Relaxed point defects in KAlSe2 (I4/mcm)

Each is one defect in a periodic cell, named by the atoms that it adds and removes. Nearby atoms may have rearranged, and its site needn't be the most stable one. Unless it was free, the lattice is the bulk crystal's, which may come from another functional.

One Se vacancy (Al12K12Se23, charge +2), loosely relaxed in r2SCAN:
47
Lattice="4.0379 4.0379 9.6389 -4.0379 -4.0379 9.6389 8.0759 -8.0759 0" pbc="T T T"
K 3.872 -3.935 1.593
K 0.102 -0.163 1.592
Se 5.428 -6.691 3.119
Se 2.797 -1.239 3.202
Al 4.112 -8.002 4.709
Al 0.021 -4.017 4.813
K 4.021 -3.954 4.815
K 0.083 -0.018 4.816
Se 5.317 -9.384 6.336
Se 2.734 -6.792 6.334
Se 1.297 -2.746 6.416
Se 5.333 -1.268 6.418
Se 2.773 1.297 6.417
Se 6.871 -5.241 6.486
Al 3.466 -8.645 7.524
Al 0.034 -4.005 8.038
K 4.021 -3.932 8.008
K 0.106 -0.019 8.007
Al 4.035 -0.003 8.017
Al 8.139 -3.976 8.083
Se 2.729 -9.373 9.638
Se 1.319 -5.303 9.634
Se 9.383 -5.314 9.634
Se -1.261 -2.716 9.634
Se 6.807 -2.726 9.634
Se 2.769 -1.267 9.637
Se 5.299 1.26 9.634
Al 0.033 -4.006 11.231
Al 8.138 -3.978 11.182
K 4.02 -3.934 11.262
K 0.101 -0.021 11.264
Al 4.034 -0.002 11.253
Al 3.452 -8.659 11.761
Se 6.871 -5.239 12.786
Se 5.315 -9.393 12.935
Se 2.724 -6.795 12.937
Se 1.297 -2.746 12.85
Se 5.332 -1.268 12.852
Se 2.771 1.298 12.853
Al 0.023 -4.016 14.457
K 4.021 -3.954 14.455
K 0.084 -0.018 14.455
Al 4.109 -8.006 14.559
Se 5.424 -6.695 16.138
Se 2.797 -1.238 16.071
K 3.878 -3.938 17.676
K 0.098 -0.159 17.676

One Se vacancy (Al12K12Se23, charge +1, atomic moments summing to 0.5 μB), loosely relaxed in r2SCAN:
47
Lattice="4.0379 4.0379 9.6389 -4.0379 -4.0379 9.6389 8.0759 -8.0759 0" pbc="T T T"
K 3.951 -3.951 1.59
K 0.086 -0.087 1.59
Se 5.422 -6.692 3.145
Se 2.797 -1.239 3.206
Al 0.02 -4.018 4.804
K 4.036 -3.986 4.817
K 0.049 -0.003 4.819
Al 8.127 -3.985 4.953
Se 5.325 -9.383 6.257
Se 2.739 -6.783 6.26
Se 1.297 -2.744 6.411
Se 5.334 -1.262 6.432
Se 2.781 1.298 6.431
Se 6.85 -5.26 6.551
Al 3.355 -8.758 7.406
Al 0.034 -4.005 8.034
K 4.027 -3.964 8.004
K 0.073 -0.011 8.003
Al 4.051 0.012 8.026
Al 8.154 -3.958 8.082
Se 2.806 -9.305 9.634
Se 1.323 -5.29 9.635
Se 9.404 -5.299 9.634
Se -1.248 -2.713 9.635
Se 6.818 -2.704 9.634
Se 2.778 -1.256 9.637
Se 5.322 1.28 9.633
Al 0.034 -4.005 11.236
Al 8.151 -3.961 11.184
Al 4.051 0.013 11.243
K 4.025 -3.967 11.266
K 0.068 -0.013 11.268
Al 3.352 -8.76 11.862
Se 6.851 -5.259 12.725
Se 5.333 -1.263 12.838
Se 2.779 1.298 12.838
Se 1.298 -2.744 12.856
Se 5.314 -9.391 13.016
Se 2.729 -6.794 13.012
Al 8.132 -3.982 14.319
Al 0.022 -4.017 14.466
K 4.039 -3.986 14.455
K 0.05 -0.002 14.453
Se 5.425 -6.69 16.115
Se 2.797 -1.24 16.067
K 3.957 -3.952 17.68
K 0.085 -0.082 17.679

One Al vacancy (Al11K12Se24, charge -3), relaxed in r2SCAN:
47
Lattice="4.0379 4.0379 9.6389 -4.0379 -4.0379 9.6389 8.0759 -8.0759 0" pbc="T T T"
K 8.065 -7.61 1.595
K 4.511 -4.049 1.595
Se 5.3 -6.816 3.219
Se 2.769 -1.266 3.214
Al 4.038 -8.077 4.845
K 8.086 -8.043 4.815
K 4.07 -4.026 4.812
Al 4.038 0 4.844
Se 5.327 -9.368 6.378
Se 2.75 -6.784 6.378
Se 6.82 -5.291 6.392
Se 1.273 -2.769 6.414
Se 5.297 -1.262 6.495
Se 2.781 1.263 6.495
K 8.046 -7.993 8.019
K 4.121 -4.067 8.02
Al 0.001 -4.037 8.018
Al 8.078 -4.035 7.992
Al 4.036 -8.077 8.102
Al 4.037 0 8.106
Se 2.672 -9.442 9.38
Se 5.402 -6.712 9.375
Se 1.267 -5.307 9.612
Se 9.353 -5.318 9.649
Se -1.266 -2.768 9.612
Se 6.799 -2.758 9.649
Se 2.751 -1.278 9.697
Se 5.324 1.279 9.694
K 7.604 -8.063 11.232
K 4.051 -4.502 11.232
Al 0.001 -4.037 11.248
Al 8.076 -4.038 11.234
Al 4.038 0.001 11.269
Se 6.813 -5.299 12.86
Se 1.271 -2.772 12.852
Se 5.319 -1.286 12.854
Se 2.758 1.288 12.853
Se 5.438 -9.477 13.089
Se 2.639 -6.672 13.088
Al 4.039 -8.074 14.324
K 8.049 -8.087 14.45
Al 4.038 0.001 14.435
K 4.028 -4.067 14.453
Se 5.3 -6.819 16.027
Se 2.768 -1.268 16.057
K 7.994 -8.046 17.659
K 4.068 -4.12 17.659

One Al vacancy (Al11K12Se24, charge -2, atomic moments summing to 0.6 μB), loosely relaxed in r2SCAN:
47
Lattice="4.0379 4.0379 9.6389 -4.0379 -4.0379 9.6389 8.0759 -8.0759 0" pbc="T T T"
K 8.095 -7.683 1.614
K 4.401 -4.021 1.615
Se 5.318 -6.798 3.198
Se 2.763 -1.263 3.205
K 8.092 -8.049 4.822
K 4.059 -4.023 4.824
Al 4.039 0.001 4.83
Se 5.332 -9.375 6.319
Se 2.744 -6.776 6.319
Se 1.271 -2.77 6.406
Se 6.813 -5.31 6.468
Se 5.299 -1.264 6.476
Se 2.779 1.265 6.477
Al 4.04 -8.074 7.93
K 8.091 -8.042 8.034
Al 0.001 -4.037 8.011
K 4.079 -4.029 8.036
Al 8.078 -4.036 8.045
Al 4.038 0 8.089
Se 2.751 -9.338 9.4
Se 5.327 -6.81 9.397
Se 1.269 -5.311 9.609
Se -1.268 -2.765 9.608
Se 9.36 -5.319 9.67
Se 6.794 -2.755 9.669
Se 2.755 -1.278 9.686
Se 5.321 1.279 9.683
Al 0 -4.038 11.239
Al 8.075 -4.038 11.249
K 7.705 -8.092 11.252
K 4.02 -4.436 11.251
Al 4.038 0 11.264
Se 6.795 -5.317 12.84
Se 1.276 -2.774 12.841
Se 5.323 -1.289 12.843
Se 2.755 1.291 12.844
Se 5.421 -9.44 13.103
Se 2.655 -6.714 13.102
Al 4.039 -8.076 14.397
Al 8.076 -4.038 14.42
Al 4.039 0.001 14.423
K 8.058 -8.091 14.461
K 4.022 -4.061 14.458
Se 2.768 -1.266 16.047
Se 5.307 -6.796 16.107
K 8.038 -8.085 17.675
K 4.022 -4.068 17.672

One interstitial Se atom (Al12K12Se25, charge -2), loosely relaxed in r2SCAN:
49
Lattice="4.0379 4.0379 9.6389 -4.0379 -4.0379 9.6389 8.0759 -8.0759 0" pbc="T T T"
K 7.706 -8.132 1.572
K 3.845 -4.075 1.609
Se 2.729 -1.293 3.182
Se 5.237 -6.703 3.32
Al 4.022 -8.046 4.811
K 8.059 -7.912 4.754
K 4.089 -4.069 4.811
Al 3.996 -0.03 4.793
Se 5.467 -9.264 6.293
Se 6.822 -5.185 6.446
Se 1.271 -2.827 6.383
Se 5.241 -1.308 6.399
Se 2.716 1.243 6.386
Se 2.759 -6.861 6.514
K 8.028 -8.084 7.998
Al 4.367 -7.911 7.985
Al 0.074 -4.162 8.017
K 3.875 -4.079 7.962
Al 3.957 -0.046 8.015
Al 8.046 -3.761 8.193
Se 4.149 -9.518 9.605
Se 5.376 -6.426 9.616
Se 1.298 -5.524 9.618
Se 9.078 -5.541 9.619
Se -1.058 -2.856 9.619
Se 6.194 -2.871 9.619
Se 9.357 -2.263 9.627
Se 2.654 -1.281 9.619
Se 5.183 1.281 9.616
Al 8.046 -3.756 11.052
K 8.031 -8.079 11.243
Al 4.365 -7.922 11.239
Al 0.076 -4.161 11.22
Al 3.958 -0.045 11.22
K 3.882 -4.08 11.277
Se 2.763 -6.866 12.719
Se 6.82 -5.182 12.791
Se 5.239 -1.308 12.836
Se 2.719 1.246 12.848
Se 5.466 -9.271 12.935
Se 1.272 -2.828 12.853
Al 4.026 -8.051 14.424
K 4.087 -4.072 14.429
Al 3.996 -0.029 14.443
K 8.059 -7.91 14.486
Se 5.24 -6.711 15.923
Se 2.729 -1.294 16.055
K 3.848 -4.088 17.628
K 7.696 -8.154 17.673

One interstitial Se atom (Al12K12Se25, charge -1, atomic moments summing to 0.7 μB), relaxed in r2SCAN:
49
Lattice="4.0379 4.0379 9.6389 -4.0379 -4.0379 9.6389 8.0759 -8.0759 0" pbc="T T T"
K -0.07 -0.12 1.618
K 3.818 -3.75 1.737
Se 2.714 -1.178 3.216
Se 5.324 -6.793 3.286
Al 4.096 -8.124 4.807
K 8.063 -7.987 4.806
K 4.155 -4.142 4.828
Se 5.466 -9.378 6.357
Se 6.857 -5.255 6.431
Se 1.285 -2.763 6.376
Se 5.28 -1.313 6.391
Se 2.749 1.272 6.422
Se 2.808 -6.912 6.475
Al 4.281 -8.085 7.991
K 8.104 -7.986 8.01
K 3.836 -4.175 7.955
Al -0.015 -3.981 8.005
Al 3.981 -0.07 8.009
Al 8.062 -3.823 8.115
Se 3.474 -9.578 9.62
Se 5.411 -6.713 9.614
Se 9.275 -5.354 9.617
Se 1.2 -5.333 9.619
Se 6.193 -3.151 9.619
Se -1.228 -2.702 9.619
Se 8.81 -1.926 9.614
Se 2.69 -1.308 9.62
Se 5.22 1.233 9.618
Al 8.061 -3.823 11.119
Al 4.285 -8.083 11.243
K 8.105 -7.983 11.227
Al -0.015 -3.983 11.233
Al 3.981 -0.07 11.229
K 3.837 -4.173 11.283
Se 2.812 -6.913 12.759
Se 6.859 -5.255 12.807
Se 5.278 -1.311 12.849
Se 2.75 1.272 12.816
Se 5.468 -9.376 12.879
Se 1.285 -2.765 12.86
Al 4.097 -8.125 14.428
K 8.065 -7.989 14.431
K 4.154 -4.144 14.408
Al 4.032 0.022 14.417
Al -0.005 -4.018 14.462
Se 5.326 -6.795 15.947
Se 2.711 -1.175 16.026
K 3.816 -3.747 17.499
K -0.075 -0.116 17.619

One interstitial K atom (Al12K13Se24, charge +1), loosely relaxed in r2SCAN:
49
Lattice="4.0379 4.0379 9.6389 -4.0379 -4.0379 9.6389 8.0759 -8.0759 0" pbc="T T T"
K 3.927 -3.996 1.647
K 0.309 -0.424 1.775
Se 5.365 -6.989 3.072
Se 2.866 -1.314 3.243
Al 4.072 -8.094 4.8
K 8.038 -8.097 4.849
Al 0.051 -4.056 4.786
K 4.128 -4.012 4.783
Se 2.857 -6.637 6.273
Se 6.757 -5.402 6.324
Se 1.264 -2.738 6.387
Se 5.343 -1.317 6.439
Se 2.733 1.196 6.425
Se 5.245 -9.354 6.508
Al 4.147 -7.76 7.959
Al 7.991 -4.292 8.013
Al -0.008 -3.981 8.019
K 4.033 -3.992 8.019
K -0.036 -0.151 8.02
Al 3.987 -0.115 8.022
Se 2.565 -8.265 9.632
Se 5.536 -6.659 9.63
Se 9.22 -5.66 9.635
Se 1.275 -5.157 9.637
Se 6.908 -2.862 9.634
K 10.477 -2.94 9.633
Se -1.429 -2.803 9.636
Se 2.721 -1.362 9.639
Se 5.299 1.118 9.636
Al 4.147 -7.76 11.305
Al 7.991 -4.292 11.256
Al -0.009 -3.98 11.253
K 4.038 -3.993 11.252
K -0.038 -0.149 11.251
Al 3.988 -0.113 11.253
Se 5.239 -9.349 12.762
Se 5.347 -1.318 12.831
Se 2.731 1.198 12.847
Se 1.263 -2.735 12.881
Se 2.861 -6.64 12.996
Se 6.76 -5.399 12.95
K 8.038 -8.097 14.422
Al 4.072 -8.094 14.474
Al 0.049 -4.056 14.482
K 4.127 -4.012 14.488
Se 2.871 -1.313 16.029
Se 5.369 -6.985 16.198
K 0.312 -0.425 17.495
K 3.925 -3.998 17.623

One interstitial Al atom (Al13K12Se24, charge +3), loosely relaxed in r2SCAN:
49
Lattice="4.0379 4.0379 9.6389 -4.0379 -4.0379 9.6389 8.0759 -8.0759 0" pbc="T T T"
K 3.972 -3.827 1.638
K 0.183 -0.037 1.638
Se 5.286 -6.798 3.158
Se 2.777 -1.233 3.223
Al 7.959 -4.131 4.814
K 3.916 -3.968 4.796
K 0.045 -0.097 4.799
Se 6.605 -5.481 6.296
Se 5.309 -9.358 6.365
Se 2.73 -6.769 6.368
Se 1.272 -2.743 6.382
Se 5.32 -1.274 6.441
Se 2.741 1.312 6.442
Al 4.098 -7.986 7.866
Al 7.758 -4.34 7.891
Al 0.016 -4 8.01
K 3.849 -3.961 7.998
K 0.04 -0.167 7.998
Al 4.021 0.01 8.021
Al 9.35 -2.736 9.082
Se 2.857 -9.227 9.629
Se 5.28 -6.811 9.624
Se 1.284 -5.289 9.633
Se 9.397 -5.14 9.602
Se -1.272 -2.731 9.632
Se 6.951 -2.685 9.596
Se 2.752 -1.254 9.63
Se 5.294 1.284 9.628
Al 0.009 -4.005 11.248
Al 4.026 0.015 11.231
K 3.909 -3.953 11.253
K 0.06 -0.103 11.254
Al 4.152 -7.938 11.424
Al 7.99 -4.089 11.398
Se 5.322 -1.27 12.803
Se 2.746 1.314 12.804
Se 5.339 -9.333 12.937
Se 2.759 -6.748 12.937
Se 6.717 -5.359 12.873
Se 1.269 -2.747 12.868
K 3.983 -3.953 14.449
Al 8.046 -4.035 14.431
K 0.062 -0.026 14.447
Al 4.048 0.035 14.395
Al -0.001 -4.012 14.481
Se 2.789 -1.219 16.011
Se 5.236 -6.869 16.263
K 3.895 -3.721 17.613
K 0.289 -0.11 17.615

One interstitial Al atom (Al13K12Se24, charge +2, atomic moments summing to 0.5 μB), relaxed in r2SCAN:
49
Lattice="4.0379 4.0379 9.6389 -4.0379 -4.0379 9.6389 8.0759 -8.0759 0" pbc="T T T"
K 4.013 -3.885 1.623
K 0.119 0.007 1.619
Se 5.248 -6.849 3.083
Se 2.769 -1.235 3.207
Al 8.012 -4.069 4.806
K 3.947 -3.981 4.783
K 0.029 -0.063 4.785
Se 6.622 -5.458 6.219
Se 5.329 -9.334 6.382
Se 2.757 -6.749 6.373
Se 1.266 -2.747 6.384
Se 5.314 -1.273 6.43
Se 2.743 1.303 6.431
Al 4.166 -7.913 7.905
Al 7.712 -4.387 7.944
Al 0.006 -4.003 8.013
K 3.877 -3.969 7.995
K 0.041 -0.14 7.993
Al 4.023 0.009 8.018
Al 9.381 -2.744 9.219
Se 5.412 -6.674 9.592
Se 9.24 -5.38 9.605
Se 1.28 -5.287 9.627
Se 6.765 -2.825 9.606
Se -1.28 -2.729 9.627
Se 2.756 -1.257 9.628
Se 5.297 1.282 9.629
Se 2.961 -9.076 9.672
Al 0.005 -4.004 11.239
Al 4.026 0.014 11.233
Al 7.927 -4.179 11.332
K 3.928 -3.938 11.251
K 0.068 -0.093 11.254
Al 4.232 -7.843 11.37
Se 5.319 -1.265 12.815
Se 2.749 1.31 12.814
Se 5.374 -9.282 12.899
Se 2.803 -6.699 12.904
Se 6.704 -5.38 12.934
Se 1.265 -2.747 12.862
Al 8.057 -4.032 14.433
Al 4.038 0.027 14.407
Al -0.004 -4.016 14.469
K 4.003 -3.975 14.463
K 0.03 -0.004 14.463
Se 2.778 -1.23 16.026
Se 5.191 -6.911 16.315
K 3.923 -3.794 17.627
K 0.216 -0.095 17.626

Se in place of one K atom (Al12K11Se25, charge +1), relaxed in r2SCAN:
48
Lattice="4.0379 4.0379 9.6389 -4.0379 -4.0379 9.6389 8.0759 -8.0759 0" pbc="T T T"
K 4.007 -4.135 1.544
Se 0.725 0.567 2.484
Se 2.584 -0.853 2.978
Se 5.249 -6.89 3.235
K 4.018 -4.229 4.795
Al 7.94 -4.089 4.899
K 7.625 -8.412 5.076
Se 1.373 -2.81 6.282
Se 5.222 -1.3 6.254
Se 2.666 -6.809 6.395
Se 6.745 -5.411 6.44
Se 2.74 1.357 6.431
Se 5.105 -9.461 6.497
Al 0.099 -4.028 7.913
Al 3.91 -8.074 8.017
Al 8.068 -4.127 8.045
K 4.037 -4.018 7.99
Al 4.052 -0.014 7.972
K 0.127 0.056 8.048
Se -1.091 -2.585 9.437
Se 2.635 -9.337 9.63
Se 5.252 -6.806 9.578
Se 9.342 -5.376 9.642
Se 1.314 -5.321 9.594
Se 6.792 -2.819 9.608
Se 2.798 -1.296 9.578
Se 5.398 1.171 9.565
Al 0.145 -3.819 11.012
Al 3.905 -8.015 11.097
Al 8.064 -4.11 11.233
K 4.093 -4.044 11.199
Al 4.085 -0.03 11.179
K 0.107 0.061 11.256
Se 5.344 -9.306 12.725
Se 6.753 -5.398 12.826
Se 1.305 -2.724 12.807
Se 5.362 -1.335 12.773
Se 2.813 1.23 12.788
Se 2.743 -6.859 12.851
K 4.038 -4.059 14.407
Al 4.077 -0.07 14.374
Al 7.969 -4.114 14.466
Al -0.018 -3.85 14.466
K 0.087 0.003 14.636
Se 5.275 -6.906 16.031
Se 2.817 -1.29 16.031
K 3.979 -4.104 17.594
K 0.072 -0.003 18.263

Se in place of one K atom (Al12K11Se25, charge +3), loosely relaxed in r2SCAN:
48
Lattice="4.0379 4.0379 9.6389 -4.0379 -4.0379 9.6389 8.0759 -8.0759 0" pbc="T T T"
K 3.951 -4.157 1.591
Se 2.535 -0.934 3.014
Se 5.237 -6.822 3.245
K 7.858 -8.149 4.666
K 3.87 -4.225 4.859
Al 7.732 -3.906 5.027
Se 5.152 -1.353 6.278
Se 1.18 -2.809 6.442
Se 2.696 1.317 6.394
Se 5.343 -9.418 6.451
Se 2.694 -6.949 6.538
Se 6.658 -5.374 6.465
Al 0.116 -4.376 7.826
K 8.132 -8.008 7.944
Al 4.137 -8.135 8.034
K 4.005 -3.995 8.043
Al 3.97 -0.045 7.983
Al 8.037 -4.132 8.077
Se 5.328 -6.736 9.606
Se 1.271 -5.391 9.639
Se 9.352 -5.349 9.642
Se 6.796 -2.795 9.632
Se 2.708 -1.3 9.615
Se 5.316 1.171 9.576
Se -1.194 -2.648 9.717
Se 3.029 -9.56 9.797
Al 4.048 -7.878 11.205
Al 0.224 -4.002 11.239
K 4.142 -3.947 11.238
Al 4.007 -0.005 11.218
K 0.147 0.141 11.238
Al 8.082 -4.088 11.254
Se -2.986 -3.025 11.268
Se 5.438 -9.271 12.758
Se 2.696 -6.81 12.835
Se 5.295 -1.285 12.846
Se 2.747 1.273 12.826
Se 6.781 -5.375 12.863
Se 1.348 -2.749 12.867
K 4.092 -4.069 14.431
Al 3.949 -0.045 14.402
Al 8.04 -4.109 14.489
Al -0.049 -3.907 14.453
K 0.078 0.064 14.543
Se 5.273 -6.896 16.039
Se 2.701 -1.42 16.015
K 3.887 -4.226 17.611
K -0.064 -0.199 17.838

Se in place of one K atom (Al12K11Se25, charge -1), loosely relaxed in r2SCAN:
48
Lattice="4.0379 4.0379 9.6389 -4.0379 -4.0379 9.6389 8.0759 -8.0759 0" pbc="T T T"
K 4.067 -4.005 1.638
Se 2.901 -1.351 3.16
Se 5.175 -6.559 3.52
K 0.051 0.008 3.934
K 4.029 -3.928 4.88
Al 3.94 -8 4.977
Se 6.811 -5.271 6.299
Se 2.815 1.128 6.292
Se 1.342 -2.866 6.427
Se 5.182 -9.366 6.495
Se 5.401 -1.325 6.467
Se 2.679 -6.722 6.555
K -0.102 -0.228 7.671
Al 8.071 -4.034 7.893
Al 4.059 -0.021 8.024
Al 3.986 -8.023 8.106
Al 0.09 -4.071 8.091
K 4.093 -4.034 8.061
Se 9.428 -5.735 8.843
Se 5.364 -6.752 9.618
Se 6.893 -2.846 9.645
Se 2.793 -1.292 9.648
Se 2.737 -9.241 9.725
Se 1.376 -5.341 9.675
Se -1.12 -2.718 9.67
Se 5.303 1.211 9.685
Se 10.018 -4.694 10.845
Al 4.09 -7.994 11.249
K 8.177 -7.868 11.179
Al 0.101 -4.039 11.252
K 4.064 -4.028 11.262
Al 4.051 -0.054 11.309
Al 8 -3.782 11.546
Se 5.434 -9.204 12.824
Se 2.789 -6.72 12.838
Se 1.359 -2.778 12.865
Se 5.391 -1.365 12.863
Se 6.74 -5.216 12.972
Se 2.768 1.042 13.035
Al 4.091 -7.994 14.408
Al 0.119 -4.144 14.413
K 4.02 -4.021 14.51
Al 4.101 -0.179 14.549
K 0.019 -0.08 14.64
Se 5.316 -6.715 16.043
Se 2.807 -1.349 16.206
K 4.037 -4.06 17.739
K 0.102 0.102 18.207

Se in place of one K atom (Al12K11Se25, charge -3), relaxed in r2SCAN:
48
Lattice="4.0379 4.0379 9.6389 -4.0379 -4.0379 9.6389 8.0759 -8.0759 0" pbc="T T T"
K 4.015 -4.057 1.597
Se 2.837 -1.314 3.216
Se 5.243 -6.58 3.308
K 8.047 -8.066 4.466
Al 4.074 -8.015 4.774
K 3.902 -3.994 4.8
Al 4.092 -0.073 4.819
Se 6.618 -5.235 6.241
Se 2.702 -6.781 6.383
Se 2.778 1.181 6.374
Se 5.222 -9.341 6.468
Se 1.259 -2.858 6.48
Se 5.326 -1.348 6.458
K -0.086 -0.224 7.834
Al 7.92 -4.096 7.907
Al 3.97 -8.025 8.021
Al 0.055 -4.128 8.125
K 4.029 -3.991 8.056
Al 4.095 0.027 8.066
Se 9.01 -5.707 9.151
Se 5.528 1.194 9.53
Se 2.723 -9.278 9.626
Se 5.269 -6.743 9.59
Se 1.411 -5.319 9.711
Se -1.189 -2.799 9.688
Se 7.109 -2.813 9.719
Se 2.755 -0.991 9.755
K 8.033 -8.107 11.241
Al 4.006 -8.011 11.195
Al 8.838 -4.283 11.184
K 4.335 -3.701 11.234
Al 0.071 -4.072 11.289
Al 3.792 0.755 11.309
Se 3.237 3.223 11.261
Se 7.076 -5.306 12.726
Se 5.271 -9.275 12.798
Se 2.759 -6.668 12.768
Se 5.264 -0.951 12.76
Se 1.34 -2.812 12.891
Se 2.328 0.895 13.327
Al 3.944 -8.024 14.357
K 4.109 -4.049 14.411
Al 3.966 -0.152 14.572
K 7.825 -8.156 14.666
Se 5.212 -6.806 15.995
Se 2.851 -1.461 16.246
K 4.073 -4.181 17.674
K 0.023 -0.042 18.048

Se in place of one K atom (Al12K11Se25, charge +2, atomic moments summing to 0.6 μB), relaxed in r2SCAN:
48
Lattice="4.0379 4.0379 9.6389 -4.0379 -4.0379 9.6389 8.0759 -8.0759 0" pbc="T T T"
K 4.007 -4.175 1.551
Se 0.827 0.826 2.216
Se 2.468 -0.779 2.995
Se 5.212 -6.891 3.233
K 3.969 -4.242 4.822
K 7.708 -8.35 4.858
Al 7.883 -4.013 4.928
Se 5.156 -1.315 6.244
Se 1.315 -2.825 6.316
Se 2.68 -6.875 6.447
Se 6.722 -5.395 6.425
Se 2.728 1.389 6.446
Se 5.228 -9.44 6.492
Al 0.09 -4.117 7.916
Al 3.984 -8.119 8.045
Al 8.061 -4.139 8.045
K 4.027 -4.035 8.007
Al 4.017 -0.021 7.973
K 0.073 0.066 7.964
Se -1.032 -2.592 9.459
Se 5.279 -6.779 9.588
Se 1.295 -5.354 9.632
Se 9.352 -5.385 9.629
Se 6.787 -2.838 9.618
Se 2.774 -1.322 9.582
Se 5.377 1.142 9.576
Se 2.756 -9.402 9.71
Al 3.93 -7.934 11.134
Al 0.163 -3.859 11.078
Al 8.059 -4.148 11.221
K 4.097 -4.03 11.224
Al 4.066 -0.051 11.191
K 0.134 0.074 11.225
Se 5.414 -9.18 12.783
Se 6.766 -5.418 12.847
Se 1.305 -2.719 12.83
Se 5.352 -1.345 12.797
Se 2.781 1.186 12.802
Se 2.694 -6.823 12.854
K 4.035 -4.068 14.429
Al 4.04 -0.098 14.396
Al 7.987 -4.144 14.495
Al -0.039 -3.815 14.48
K 0.118 0.036 14.614
Se 5.269 -6.885 16.045
Se 2.797 -1.35 16.049
K 3.979 -4.167 17.619
K 0.055 -0.071 18.112

Se in place of one K atom (Al12K11Se25, charge +4, atomic moments summing to 0.6 μB), loosely relaxed in r2SCAN:
48
Lattice="4.0379 4.0379 9.6389 -4.0379 -4.0379 9.6389 8.0759 -8.0759 0" pbc="T T T"
K 3.974 -4.121 1.599
Se 2.53 -0.939 3.006
Se 5.217 -6.778 3.274
K 7.859 -8.12 4.66
K 3.861 -4.179 4.871
Al 7.733 -3.902 5.011
Se 5.15 -1.349 6.263
Se 5.345 -9.423 6.443
Se 2.695 1.316 6.397
Se 2.696 -6.944 6.547
Se 6.663 -5.366 6.462
Se 1.153 -2.815 6.456
Al 0.106 -4.392 7.848
K 8.112 -8.002 7.935
Al 4.147 -8.135 8.043
Al 8.043 -4.116 8.038
K 4.013 -4.023 8.041
Al 3.946 -0.074 7.951
Se 5.343 -6.743 9.606
Se 1.274 -5.398 9.649
Se 6.817 -2.795 9.644
Se 2.682 -1.332 9.585
Se 5.29 1.151 9.562
Se 9.313 -5.339 9.661
Se -1.19 -2.649 9.703
Se 3.058 -9.564 9.802
Al 4.063 -7.88 11.21
Al 0.229 -3.999 11.242
K 4.133 -3.973 11.234
Al 3.976 -0.052 11.154
K 0.136 0.115 11.234
Al 8.092 -4.054 11.297
Se -2.963 -3.017 11.269
Se 5.437 -9.272 12.762
Se 2.711 -6.792 12.826
Se 5.279 -1.244 12.834
Se 2.798 1.261 12.811
Se 6.824 -5.383 12.877
Se 1.355 -2.735 12.863
K 4.078 -4.071 14.435
Al -0.054 -3.899 14.435
Al 8.045 -4.089 14.515
Al 3.93 -0.067 14.46
K 0.079 0.04 14.549
Se 5.283 -6.893 16.024
Se 2.687 -1.441 16.035
K 3.925 -4.236 17.617
K -0.088 -0.189 17.838

Se in place of one K atom (Al12K11Se25, charge -2, atomic moments summing to 0.7 μB), relaxed in r2SCAN:
48
Lattice="4.0379 4.0379 9.6389 -4.0379 -4.0379 9.6389 8.0759 -8.0759 0" pbc="T T T"
K 4.08 -4.04 1.568
Se 5.218 -6.801 3.158
Se 2.932 -1.325 3.198
K 8.097 -8.044 4.499
K 3.955 -4.05 4.761
Se 6.687 -5.294 6.295
Se 5.395 -1.406 6.338
Se 2.74 -6.746 6.39
Se 1.243 -2.743 6.409
Se 2.824 1.164 6.396
Se 5.239 -9.318 6.48
K -0.009 -0.019 7.911
Al 3.995 -8.012 8.041
Al 7.889 -4.054 7.972
K 3.985 -3.983 8
Al 4.194 -0.071 7.951
Al 0.042 -4.028 8.058
Se 5.727 1.049 9.325
Se 9.091 -5.389 9.499
Se 5.283 -6.735 9.623
Se 1.376 -5.276 9.64
Se 6.722 -2.726 9.618
Se 2.751 -9.288 9.654
Se -1.176 -2.719 9.664
Se 2.828 -1.074 9.652
Al 4.168 0.383 11.105
Al 4.035 -8.023 11.233
Al 8.018 -4.059 11.189
K 4.036 -3.849 11.227
K 8.063 -8.07 11.283
Al 0.07 -4.026 11.256
Se 3.765 2.625 11.484
Se 5.31 -9.279 12.838
Se 2.746 -6.72 12.804
Se 6.721 -5.269 12.845
Se 5.237 -1.036 12.795
Se 1.326 -2.737 12.864
Se 2.227 1.079 13.283
Al 3.984 -8.028 14.401
Al 0.101 -4.103 14.422
K 4.045 -3.958 14.425
Al 8.058 -4.037 14.438
Al 3.9 0.021 14.505
K 7.874 -8.175 14.78
Se 5.216 -6.82 16.072
Se 2.82 -1.335 16.163
K 4.22 -4.132 17.594
K 0.021 -0.086 18.287

Se in place of one K atom (Al12K11Se25, charge -4, atomic moments summing to 0.4 μB), loosely relaxed in r2SCAN:
48
Lattice="4.0379 4.0379 9.6389 -4.0379 -4.0379 9.6389 8.0759 -8.0759 0" pbc="T T T"
K 3.969 -4.273 1.585
Se 2.825 -1.334 3.189
Se 5.351 -6.539 3.52
K -0.028 -0.039 4.518
Al 4.089 -7.999 4.821
K 3.943 -3.978 4.815
Al 8.007 -4.012 4.775
Se 6.653 -5.242 6.297
Se 5.319 -1.318 6.355
Se 2.785 1.194 6.36
Se 5.221 -9.366 6.51
Se 2.707 -6.791 6.456
Se 1.237 -2.832 6.457
K -0.086 -0.182 7.832
K 4.017 -3.962 8.035
Al 7.838 -4.037 8.007
Al 4.13 -0.003 8.032
Al 3.972 -8.049 8.066
Al 0.03 -4.108 8.103
Se 8.976 -5.681 9.178
Se 6.67 -2.653 9.436
Se 5.561 1.171 9.481
Se 5.277 -6.773 9.629
Se 2.716 -9.313 9.658
Se 1.37 -5.313 9.695
Se -1.232 -2.79 9.66
Se 2.749 -0.961 9.729
Al 4.015 -8.058 11.223
K 8.015 -8.059 11.231
Al 9.105 -4.184 11.213
K 4.308 -3.802 11.226
Al 0.022 -4.07 11.263
Al 3.817 0.802 11.267
Se 3.44 3.212 11.28
Se 5.292 -9.305 12.833
Se 2.785 -6.704 12.795
Se 7.115 -5.244 12.754
Se 1.312 -2.784 12.825
Se 5.295 -1.064 12.81
Se 2.344 0.856 13.278
Al 0.037 -4.081 14.403
K 4.162 -4.039 14.393
Al 3.983 -0.169 14.537
K 7.837 -8.114 14.656
Se 5.227 -6.816 16.045
Se 2.834 -1.438 16.221
K 4.073 -4.165 17.649
K 7.984 -8.15 18.011
